Relaxed structures: P-3m1 SnS2(0001) on I41/amd TaBO4(100)

6 cells of SnS2(0001) on 2 of TaBO4(100), with [1-100] along [010]; the film is strained by −0.2% and −2.2% in the plane and +1.1% along its normal. The learned potential PET-MAD placed the film on the substrate, for up to three pairs of terminations. DFT then relaxed up to 6 Å on each side of the interface, with the rest of the substrate held and the rest of the film rigid, and the same atoms of each slab alone.

The interface (24 B, 96 O, 48 S, 24 Sn and 24 Ta atoms), relaxed in r2SCAN+rVV10:
216
Lattice="0 6.2031 0 -10.9728 0 0 0 0 56" pbc="T T F"
O -5.777 0 7.388
O -0.29 0 7.388
O -6.567 3.1 7.386
O -1.08 3.1 7.386
O -7.854 1.083 8.338
O -2.368 1.083 8.338
O -9.975 2.015 8.335
O -4.489 2.015 8.335
B -5.508 3.099 8.344
B -0.021 3.099 8.344
O -9.976 4.185 8.334
O -4.489 4.185 8.334
O -7.853 5.117 8.337
O -2.366 5.117 8.337
B -6.835 6.201 8.345
B -1.348 6.201 8.345
Ta -8.14 3.101 8.519
Ta -2.653 3.101 8.519
Ta -9.689 6.201 8.52
Ta -4.203 6.201 8.52
O -6.396 3.1 9.62
O -0.909 3.1 9.62
O -5.947 6.202 9.619
O -0.46 6.202 9.619
O -8.626 3.103 10.471
O -3.14 3.103 10.471
O -9.203 6.202 10.472
O -3.717 6.202 10.472
Ta -5.496 0 11.587
Ta -0.01 0 11.587
O -7.279 1.11 11.596
O -1.793 1.11 11.596
O -10.55 1.991 11.598
O -5.064 1.991 11.598
B -9.596 3.101 11.592
Ta -6.847 3.101 11.587
B -4.11 3.101 11.592
Ta -1.361 3.101 11.587
O -10.551 4.211 11.597
O -5.064 4.211 11.597
O -7.28 5.092 11.596
O -1.793 5.092 11.596
B -8.233 6.202 11.592
B -2.747 6.202 11.592
O -9.191 0 12.699
O -3.704 0 12.699
O -8.64 3.102 12.699
O -3.154 3.102 12.699
O -5.897 0 13.58
O -0.411 0 13.58
O -6.447 3.102 13.58
O -0.961 3.102 13.58
Ta -9.601 0 14.69
B -6.858 0 14.69
Ta -4.115 0 14.69
B -1.372 0 14.69
O -7.819 1.111 14.69
O -2.333 1.111 14.69
O -10.012 1.991 14.69
O -4.526 1.991 14.69
Ta -8.23 3.102 14.69
B -5.486 3.102 14.69
Ta -2.743 3.102 14.69
B 0 3.102 14.69
O -10.012 4.212 14.69
O -4.526 4.212 14.69
O -7.819 5.093 14.69
O -2.333 5.093 14.69
O -5.897 0 15.801
O -0.411 0 15.801
O -6.447 3.102 15.801
O -0.961 3.102 15.801
O -9.191 0 16.681
O -3.704 0 16.681
O -8.64 3.102 16.681
O -3.154 3.102 16.681
B -8.23 0 17.792
Ta -5.486 0 17.792
B -2.743 0 17.792
Ta 0 0 17.792
O -7.269 1.111 17.792
O -1.782 1.111 17.792
O -10.562 1.991 17.792
O -5.076 1.991 17.792
B -9.601 3.102 17.792
Ta -6.858 3.102 17.792
B -4.115 3.102 17.792
Ta -1.372 3.102 17.792
O -10.562 4.212 17.792
O -5.076 4.212 17.792
O -7.269 5.093 17.792
O -1.782 5.093 17.792
O -9.191 0 18.902
O -3.704 0 18.902
O -8.64 3.102 18.902
O -3.154 3.102 18.902
O -5.897 0 19.783
O -0.411 0 19.783
O -6.447 3.102 19.783
O -0.961 3.102 19.783
Ta -9.59 0 20.893
B -6.854 0 20.887
Ta -4.104 0 20.893
B -1.368 0.001 20.888
O -7.808 1.112 20.889
O -2.322 1.113 20.888
O -10.022 1.99 20.888
O -4.536 1.99 20.889
Ta -8.241 3.102 20.893
B -5.49 3.102 20.888
Ta -2.755 3.102 20.893
B -0.004 3.102 20.888
O -10.023 4.214 20.888
O -4.536 4.214 20.888
O -7.809 5.091 20.888
O -2.322 5.092 20.888
O -0.39 0.002 22.011
O -6.468 3.104 22.011
O -0.982 3.101 22.011
O -5.876 6.202 22.011
O -3.654 0.004 22.862
O -8.69 3.101 22.863
O -3.204 3.104 22.862
O -9.141 6.201 22.863
Ta -5.412 0.005 23.968
Ta -6.932 3.099 23.968
Ta -1.446 3.107 23.968
Ta -10.898 6.201 23.968
B -2.766 0.007 24.119
O -7.229 1.081 24.13
O -1.741 1.088 24.142
O -10.603 2.017 24.141
O -5.115 2.023 24.131
B -9.578 3.097 24.119
B -4.092 3.109 24.119
O -10.602 4.182 24.132
O -5.117 4.189 24.14
O -7.228 5.118 24.142
O -1.742 5.125 24.13
B -8.252 6.199 24.12
O -3.822 0.015 25.08
O -8.522 3.09 25.081
O -3.036 3.117 25.081
O -9.309 6.193 25.082
S -9.872 1.621 27.684
S -6.186 1.591 27.657
S -2.513 1.585 27.698
S -7.994 4.722 27.686
S -4.38 4.686 27.697
S -0.705 4.693 27.657
Sn -8.02 2.642 29.138
Sn -9.845 5.743 29.139
Sn -4.361 2.629 29.154
Sn -0.702 2.619 29.188
Sn -6.191 5.72 29.188
Sn -2.531 5.731 29.154
S -0.697 0.534 30.649
S -8.024 0.579 30.63
S -4.362 0.564 30.64
S -6.196 3.636 30.649
S -9.842 3.68 30.63
S -2.531 3.667 30.64
S -9.85 1.585 33.691
S -6.192 1.585 33.691
S -2.535 1.585 33.691
S -8.021 4.687 33.691
S -4.364 4.687 33.691
S -0.706 4.687 33.691
Sn -8.021 2.619 35.171
Sn -4.364 2.619 35.171
Sn -0.706 2.619 35.171
Sn -9.85 5.72 35.171
Sn -6.192 5.72 35.171
Sn -2.535 5.72 35.171
S -8.021 0.551 36.652
S -4.364 0.551 36.652
S -0.706 0.551 36.652
S -9.85 3.653 36.652
S -6.192 3.653 36.652
S -2.535 3.653 36.652
S -9.85 1.585 39.686
S -6.192 1.585 39.686
S -2.535 1.585 39.686
S -8.021 4.687 39.686
S -4.364 4.687 39.686
S -0.706 4.687 39.686
Sn -8.021 2.619 41.166
Sn -4.364 2.619 41.166
Sn -0.706 2.619 41.166
Sn -9.85 5.72 41.166
Sn -6.192 5.72 41.166
Sn -2.535 5.72 41.166
S -8.021 0.551 42.647
S -4.364 0.551 42.647
S -0.706 0.551 42.647
S -9.85 3.653 42.647
S -6.192 3.653 42.647
S -2.535 3.653 42.647
S -9.848 1.567 45.67
S -6.191 1.567 45.67
S -2.533 1.567 45.67
S -8.02 4.669 45.67
S -4.362 4.669 45.67
S -0.704 4.669 45.67
Sn -8.017 2.599 47.149
Sn -4.359 2.599 47.149
Sn -0.702 2.599 47.149
Sn -9.846 5.701 47.149
Sn -6.188 5.701 47.149
Sn -2.531 5.701 47.149
S -8.017 0.528 48.63
S -4.359 0.528 48.63
S -0.702 0.528 48.63
S -9.846 3.63 48.63
S -6.188 3.63 48.63
S -2.531 3.63 48.63

The strained slab of P-3m1 SnS2(0001) alone (48 S and 24 Sn atoms), relaxed in r2SCAN+rVV10:
72
Lattice="0 6.2031 0 -10.9728 0 0 0 0 34.56" pbc="T T F"
S -9.846 1.612 6.821
S -6.188 1.61 6.821
S -2.531 1.61 6.821
S -8.017 4.713 6.821
S -4.36 4.713 6.82
S -0.703 4.713 6.821
Sn -8.016 2.644 8.3
Sn -4.358 2.644 8.3
Sn -0.701 2.643 8.3
Sn -9.845 5.746 8.3
Sn -6.187 5.745 8.3
Sn -2.53 5.745 8.3
S -8.016 0.572 9.779
S -4.359 0.572 9.78
S -0.702 0.571 9.78
S -9.845 3.673 9.779
S -6.188 3.673 9.781
S -2.53 3.674 9.781
S -9.848 1.584 12.802
S -6.191 1.584 12.802
S -2.533 1.584 12.802
S -8.02 4.686 12.802
S -4.362 4.686 12.802
S -0.704 4.686 12.802
Sn -8.02 2.618 14.282
Sn -4.362 2.618 14.282
Sn -0.704 2.618 14.282
Sn -9.848 5.719 14.282
Sn -6.191 5.719 14.282
Sn -2.533 5.719 14.282
S -8.02 0.55 15.762
S -4.362 0.55 15.762
S -0.704 0.55 15.762
S -9.848 3.652 15.762
S -6.191 3.652 15.762
S -2.533 3.652 15.762
S -9.848 1.584 18.797
S -6.191 1.584 18.797
S -2.533 1.584 18.797
S -8.02 4.686 18.797
S -4.362 4.686 18.797
S -0.704 4.686 18.797
Sn -8.02 2.618 20.277
Sn -4.362 2.618 20.277
Sn -0.704 2.618 20.277
Sn -9.848 5.719 20.277
Sn -6.191 5.719 20.277
Sn -2.533 5.719 20.277
S -8.02 0.55 21.757
S -4.362 0.55 21.757
S -0.704 0.55 21.757
S -9.848 3.652 21.757
S -6.191 3.652 21.757
S -2.533 3.652 21.757
S -9.847 1.566 24.781
S -6.189 1.566 24.781
S -2.531 1.566 24.781
S -8.018 4.668 24.781
S -4.36 4.668 24.781
S -0.703 4.668 24.781
Sn -8.015 2.598 26.26
Sn -4.358 2.598 26.26
Sn -0.7 2.598 26.26
Sn -9.844 5.7 26.26
Sn -6.187 5.7 26.26
Sn -2.529 5.7 26.26
S -8.015 0.527 27.74
S -4.358 0.527 27.74
S -0.7 0.527 27.74
S -9.844 3.629 27.74
S -6.187 3.629 27.74
S -2.529 3.629 27.74
